Relaxed structures from a DFT study of a free-standing 0.81 nm diameter [2-1-10] nanowire of Os (P63/mmc); 10 atoms per repeat

They can include metastable forms, forms that only their symmetry keeps from distorting, and reference structures, such as a clean host or a free molecule. Many lattices were held, and may come from another functional.

A wire (10 Os atoms), relaxed in PBEsol:
10
Lattice="2.7405 0 0 0 18.6 0 0 -9.3 16.1081" pbc="T F F"
Os 1.37 4.322 4.929
Os 0 6.505 4.966
Os 1.37 2.76 7.041
Os 0 5.035 6.979
Os 1.37 7.325 7.002
Os 0 1.975 9.106
Os 1.37 4.265 9.129
Os 0 6.54 9.067
Os 1.37 2.795 11.142
Os 0 4.978 11.179

A wire (10 Os atoms), relaxed in r2SCAN:
10
Lattice="2.7405 0 0 0 18.6 0 0 -9.3 16.1081" pbc="T F F"
Os 1.37 4.311 4.929
Os 0 6.512 4.955
Os 1.37 2.753 7.03
Os 0 5.051 6.979
Os 1.37 7.337 6.998
Os 0 1.963 9.11
Os 1.37 4.249 9.129
Os 0 6.547 9.078
Os 1.37 2.788 11.153
Os 0 4.989 11.179

A wire (10 Os atoms, net moment 1.4 μB), relaxed in r2SCAN:
10
Lattice="2.7405 0 0 0 18.6 0 0 -9.3 16.1081" pbc="T F F"
Os 1.37 4.31 4.92
Os 0 6.51 4.956
Os 1.37 2.755 7.036
Os 0 5.047 6.979
Os 1.37 7.341 7.002
Os 0 1.959 9.106
Os 1.37 4.253 9.129
Os 0 6.545 9.072
Os 1.37 2.79 11.152
Os 0 4.99 11.188
